Relaxed point defects in Ag2ZnGeSe4 (I-4)

Each is one defect in a periodic cell, named by the atoms that it adds and removes. Nearby atoms may have rearranged, and its site needn't be the most stable one. Unless it was free, the lattice is the bulk crystal's, which may come from another functional.

Ge in place of one Se atom (Ag12Ge7Se23Zn6, charge -1, atomic moments summing to 0.6 μB), relaxed in r2SCAN+rVV10:
48
Lattice="-8.9703 2.9901 -5.4594 -2.9901 8.9703 5.4594 2.9901 8.9703 -5.4594" pbc="T T T"
Ag -5.998 9.037 -8.212
Ge -3.076 12.063 -8.104
Se -1.527 10.648 -6.885
Se -4.443 7.323 -6.834
Se -7.606 10.623 -6.794
Se -7.537 16.632 -6.833
Ge -4.505 13.429 -6.732
Zn -6.029 12.049 -5.56
Ag -2.995 9.041 -5.46
Zn -0.024 11.892 -5.462
Zn -5.888 5.95 -5.438
Ag -8.933 14.934 -5.421
Zn -5.98 17.908 -5.431
Ag -8.93 20.871 -5.441
Se -4.756 10.462 -4.154
Se -1.334 13.524 -4.169
Se -4.623 4.357 -4.146
Se -7.228 7.5 -4.103
Se -1.334 7.539 -4.098
Se 1.356 10.42 -4.053
Se -4.666 16.379 -4.064
Se -7.237 19.455 -4.079
Se -7.354 13.452 -3.986
Ag -3.026 5.938 -2.801
Ag -3.014 11.949 -2.848
Ag -8.922 6.029 -2.713
Ge -5.941 8.976 -2.737
Ge -0.002 8.968 -2.73
Ge -6.007 14.948 -2.717
Ge -0.032 14.932 -2.732
Ag -9.04 11.908 -2.648
Se -1.495 4.266 -1.39
Se -4.441 7.697 -1.395
Se -7.426 10.223 -1.365
Se -1.443 10.332 -1.414
Se -4.513 13.64 -1.4
Se -1.47 16.258 -1.369
Se -10.519 13.669 -1.322
Ag -5.97 6.029 -0.12
Ag -0.026 5.879 0.02
Zn -2.908 8.99 -0.007
Ag -5.915 11.895 -0.049
Zn -3.017 14.959 0.006
Se -1.67 7.403 1.379
Se -4.249 10.485 1.372
Se -1.686 13.426 1.378
Ag -5.966 8.976 2.704
Ge -2.979 11.964 2.744

Ge in place of one Ag atom (Ag11Ge7Se24Zn6, charge +3), loosely relaxed in r2SCAN+rVV10:
48
Lattice="-8.9703 2.9901 -5.4594 -2.9901 8.9703 5.4594 2.9901 8.9703 -5.4594" pbc="T T T"
Ag -5.967 8.938 -8.208
Ge -5.99 14.952 -8.151
Se -4.534 13.353 -6.878
Se -7.432 16.552 -6.871
Se -4.471 7.308 -6.768
Se -7.466 10.644 -6.819
Se -1.574 10.73 -6.82
Zn -5.997 5.882 -5.521
Ag -8.929 8.958 -5.469
Ag -2.93 8.965 -5.49
Zn -6.067 11.981 -5.357
Ag -3.036 14.967 -5.436
Zn -5.873 17.917 -5.36
Se -1.174 7.615 -4.151
Se -4.623 4.482 -4.105
Se -4.75 10.314 -4.149
Se -1.359 13.449 -4.095
Se -7.3 19.465 -4.102
Se -7.409 7.391 -4.039
Se 1.425 10.54 -4.04
Se -7.33 13.535 -4.038
Se -4.635 16.397 -3.951
Ge -5.939 3.005 -2.837
Ag -2.93 6.107 -2.833
Ag -3.112 11.903 -2.793
Ag -9.01 11.953 -2.761
Ge -6.013 8.975 -2.635
Ge 0.016 8.974 -2.626
Ge -6.011 14.941 -2.644
Ag -2.962 17.947 -2.623
Se -1.432 4.379 -1.47
Se -4.539 7.625 -1.382
Se -7.481 10.296 -1.358
Se -1.494 10.298 -1.391
Se -10.553 13.607 -1.394
Se -4.53 13.612 -1.352
Se -1.378 16.177 -1.369
Zn -2.957 3.132 -0.09
Ag -0.004 11.936 -0.057
Zn -3.023 8.97 0.001
Ag -5.963 11.935 0.013
Zn -2.963 14.895 -0.001
Ag -0.016 17.914 0
Se -1.664 7.417 1.317
Se -4.33 10.475 1.407
Se -1.64 13.39 1.354
Ge -3.003 5.973 2.611
Ge -2.982 11.961 2.697

Ge in place of one Ag atom (Ag11Ge7Se24Zn6, charge +1), relaxed in r2SCAN+rVV10:
48
Lattice="-8.9703 2.9901 -5.4594 -2.9901 8.9703 5.4594 2.9901 8.9703 -5.4594" pbc="T T T"
Ag -6.028 8.944 -8.176
Ge -5.958 14.961 -7.762
Se -7.67 16.802 -6.888
Se -4.478 7.272 -6.806
Se -7.537 10.617 -6.778
Se -1.441 10.581 -6.762
Se -4.331 13.069 -6.829
Zn -5.982 5.872 -5.466
Ag -8.91 14.943 -5.543
Ag -3.077 14.944 -5.541
Ag -8.922 3.014 -5.395
Ag -8.988 8.896 -5.385
Ag -2.971 8.905 -5.444
Zn -5.981 11.887 -5.413
Se -4.618 4.391 -4.091
Se -1.233 7.544 -4.065
Se -4.695 10.33 -4.079
Se -7.264 13.509 -4.134
Se -1.351 13.544 -4.13
Se -4.716 16.41 -4.141
Se -7.366 7.367 -4.009
Se 1.437 10.543 -3.959
Se -7.279 19.436 -4.046
Ag -2.995 6.009 -2.76
Ag -8.977 11.988 -2.819
Ag -3.037 11.981 -2.796
Ge -5.84 2.86 -2.743
Ge -6.021 8.933 -2.692
Ge 0.039 8.988 -2.671
Ge -5.998 14.975 -2.736
Se -1.436 4.316 -1.423
Se -4.542 7.65 -1.368
Se -7.471 10.294 -1.411
Se -1.463 10.322 -1.424
Se -10.517 13.614 -1.415
Se -4.514 13.685 -1.407
Se -1.508 16.387 -1.357
Ag -5.94 11.954 -0.086
Zn -2.931 3.059 0.015
Zn -9.002 9.004 -0.028
Zn -2.994 9.019 -0.046
Zn -2.96 14.958 -0.007
Se -1.71 7.473 1.316
Se -4.304 10.52 1.337
Se -1.651 13.39 1.325
Ge -3.13 6.132 2.662
Ag -6.015 8.977 2.65
Ge -2.979 11.96 2.69

Ge in place of one Ag atom (Ag11Ge7Se24Zn6, charge +2, atomic moments summing to 0.7 μB), relaxed in r2SCAN+rVV10:
48
Lattice="-8.9703 2.9901 -5.4594 -2.9901 8.9703 5.4594 2.9901 8.9703 -5.4594" pbc="T T T"
Ag -5.957 11.954 -10.895
Ag -5.993 8.94 -8.196
Ge -5.984 14.954 -8.038
Se -4.465 7.295 -6.798
Se -7.499 10.639 -6.823
Se -1.518 10.661 -6.807
Se -4.421 13.21 -6.829
Se -7.553 16.687 -6.846
Zn -5.985 5.907 -5.496
Ag -2.956 8.947 -5.467
Ag -8.957 8.952 -5.455
Ag -3.031 14.958 -5.471
Zn -6.033 11.94 -5.389
Se -4.634 4.446 -4.095
Se -7.359 7.432 -4.057
Se -1.228 7.56 -4.112
Se -4.708 10.348 -4.115
Se -7.3 13.522 -4.08
Se -1.344 13.489 -4.097
Se -7.29 19.452 -4.076
Se 1.386 10.5 -4.045
Se -4.666 16.401 -4.039
Ge -5.911 2.949 -2.786
Ag -2.97 6.053 -2.792
Ag -3.063 11.942 -2.776
Ag -8.994 11.968 -2.771
Ge -6.002 8.967 -2.678
Ge 0.01 8.974 -2.667
Ge -5.997 14.951 -2.687
Ag -2.981 17.944 -2.7
Se -1.44 4.344 -1.434
Se -4.541 7.641 -1.38
Se -7.463 10.298 -1.387
Se -1.482 10.297 -1.4
Se -10.531 13.62 -1.395
Se -4.529 13.633 -1.371
Se -1.44 16.263 -1.36
Ag 0.014 11.935 -0.063
Zn -2.96 3.084 -0.042
Zn -8.914 8.979 0.04
Zn -3.009 8.977 -0.017
Ag -5.96 11.939 -0.01
Zn -2.972 14.913 -0.002
Se -1.678 7.442 1.327
Se -1.653 13.387 1.348
Se -4.312 10.491 1.38
Ge -3.044 6.04 2.648
Ge -2.986 11.96 2.705

Ge in place of one Zn atom (Ag12Ge7Se24Zn5, charge +2), relaxed in r2SCAN+rVV10:
48
Lattice="-8.9703 2.9901 -5.4594 -2.9901 8.9703 5.4594 2.9901 8.9703 -5.4594" pbc="T T T"
Ag -5.976 8.922 -8.176
Ge -2.973 11.864 -8.19
Se -4.44 7.232 -6.827
Se -1.52 10.643 -6.797
Se -7.502 10.674 -6.824
Se -4.475 13.276 -6.816
Se -7.534 16.643 -6.835
Ag -2.939 8.9 -5.502
Ge -5.986 11.979 -5.457
Zn -6.015 17.956 -5.467
Zn -5.989 5.933 -5.445
Ag -8.967 8.964 -5.428
Se -7.303 7.495 -4.096
Se -4.685 10.428 -4.138
Se 1.332 10.423 -4.119
Se -7.285 13.465 -4.072
Se -1.309 13.497 -4.104
Se -4.665 16.424 -4.112
Se -7.334 19.455 -4.069
Se -4.712 4.43 -4.024
Se -1.275 7.491 -4.046
Ag -9.022 6.014 -2.757
Ge -0.04 9.062 -2.765
Ag -3 11.988 -2.761
Ag -2.995 5.959 -2.743
Ge -6.078 8.956 -2.697
Ag -9.032 11.92 -2.743
Ge -5.885 14.985 -2.695
Ge -0.017 14.956 -2.733
Se -1.425 4.319 -1.383
Se -4.533 7.694 -1.431
Se -1.5 10.296 -1.378
Se -10.497 13.629 -1.386
Se -1.459 16.268 -1.388
Se -7.45 10.32 -1.349
Se -4.512 13.622 -1.346
Zn -2.955 3.032 -0.006
Ag -5.938 6.017 0.001
Zn -3.033 8.977 0.018
Ag -0.004 11.943 -0.039
Ag -5.988 11.993 0.047
Zn -2.942 14.947 0.001
Se -1.712 7.426 1.342
Se -4.307 10.526 1.381
Se -1.649 13.403 1.38
Ag -5.98 8.977 2.714
Ge -2.979 11.962 2.732
Ag -2.972 8.955 5.421

One Ag vacancy (Ag23Ge12Se48Zn12, charge -1), relaxed in r2SCAN+rVV10:
95
Lattice="-8.9703 -8.9703 -5.4594 -8.9703 8.9703 5.4594 -5.9802 5.9802 -10.9188" pbc="T T T"
Ag -15.053 -0.137 -13.802
Se -16.454 1.638 -12.36
Se -13.407 -1.669 -12.325
Se -10.465 1.736 -12.28
Zn -14.95 -2.979 -10.955
Ag -11.926 0.002 -10.955
Zn -14.961 2.962 -10.958
Zn -8.892 3.089 -10.973
Ag -17.94 0.03 -10.929
Se -22.317 4.762 -9.759
Se -7.555 7.184 -9.759
Se -16.271 -1.453 -9.554
Se -10.25 -1.454 -9.553
Se -13.648 1.438 -9.56
Se -16.261 4.517 -9.575
Se -7.648 1.497 -9.525
Se -10.279 4.509 -9.538
Se -13.641 7.415 -9.547
Se -19.61 7.456 -9.541
Ag -5.848 3.126 -8.324
Ge -20.951 5.968 -8.251
Ge -8.93 5.99 -8.253
Ag -11.963 -2.984 -8.211
Ge -14.961 -0.005 -8.191
Ge -8.943 0.011 -8.192
Ag -17.943 2.989 -8.202
Ag -11.963 2.97 -8.19
Ge -14.953 5.957 -8.195
Ag -17.93 8.975 -8.17
Ag -11.939 8.966 -8.199
Se -19.509 4.656 -6.86
Se -7.5 4.668 -6.867
Se -10.379 7.29 -6.865
Se -10.441 -4.672 -6.844
Se -13.506 -1.311 -6.829
Se -7.51 -1.31 -6.812
Se -16.411 1.304 -6.832
Se -10.422 1.29 -6.818
Se -13.498 4.661 -6.824
Se -16.402 7.251 -6.819
Se -13.48 10.629 -6.838
Zn -5.942 0.014 -5.468
Ag -8.959 3.01 -5.472
Zn -17.952 5.923 -5.46
Zn -11.933 5.996 -5.494
Zn -11.864 -6.063 -5.409
Ag -8.951 -3.035 -5.441
Zn -11.966 -0.012 -5.438
Ag -14.939 2.966 -5.429
Ag -14.977 8.984 -5.45
Zn -12.045 12.011 -5.408
Se -13.221 -4.483 -4.114
Se -7.266 -4.479 -4.072
Se -10.648 -1.555 -4.083
Se -19.251 1.529 -4.068
Se -7.276 1.544 -4.096
Se -16.633 4.408 -4.058
Se -10.665 4.442 -4.085
Se -4.686 4.447 -4.1
Se -13.251 7.519 -4.104
Se -10.676 10.446 -4.103
Se -4.636 -1.492 -4.042
Se -13.29 1.496 -4.028
Ge -11.971 -3.005 -2.73
Ge -5.967 -2.992 -2.744
Ag -8.965 0.005 -2.735
Ge -17.932 2.955 -2.674
Ge -11.973 2.989 -2.72
Ge -5.963 2.982 -2.719
Ag -14.95 5.992 -2.741
Ag -8.968 5.977 -2.718
Ge -11.952 8.977 -2.739
Ag -2.834 -0.126 -2.6
Ag -15.08 0.126 -2.581
Se -13.453 -1.707 -1.399
Se -7.423 -1.688 -1.378
Se -10.512 1.689 -1.36
Se -4.475 1.675 -1.399
Se -13.453 4.269 -1.37
Se -7.434 4.286 -1.363
Se -10.512 7.668 -1.365
Se -13.433 10.306 -1.434
Se -16.732 1.585 -1.162
Zn -15.019 2.899 -0.063
Ag -12.007 -0.022 -0.029
Ag -5.94 0.01 -0.027
Zn -8.984 2.998 0.036
Ag -11.999 5.977 -0.006
Ag -5.979 5.967 0.03
Zn -8.958 8.957 0.039
Ag -11.962 11.938 0.001
Se -10.283 4.564 1.397
Se -7.641 7.434 1.414
Ge -8.976 6.003 2.792
Se -10.166 7.384 4.297
